Relaxed structures from a DFT study of gaseous CI4; name: tetraiodomethane

They can include metastable forms and fragments. An ion may have rearranged or come apart. Learned potentials proposed many of the starting structures.

The neutral form of CI4 (1 C and 4 I atoms, singlet), relaxed in ωB97X-D3(BJ):
5
pbc="F F F"
C 0 -0.001 -0.001
I 0.01 -1.891 -0.956
I -1.995 0.562 0.432
I 0.879 1.443 -1.278
I 1.107 -0.114 1.802

The cation of CI4 (1 C and 4 I atoms, charge +1, doublet), relaxed in ωB97X-D3(BJ):
5
pbc="F F F"
C 0.057 -0.029 -0.139
I 0.018 -1.927 -1.013
I -1.835 0.556 0.649
I 0.924 1.445 -1.342
I 0.836 -0.045 1.845

The anion of CI4 (1 C and 4 I atoms, charge -1, doublet), relaxed in ωB97X-D3(BJ):
5
pbc="F F F"
C 0 0 0
I -1.309 1.805 0.012
I 1.968 0.502 0.92
I -0.972 -1.631 1.169
I 0.313 -0.677 -2.101
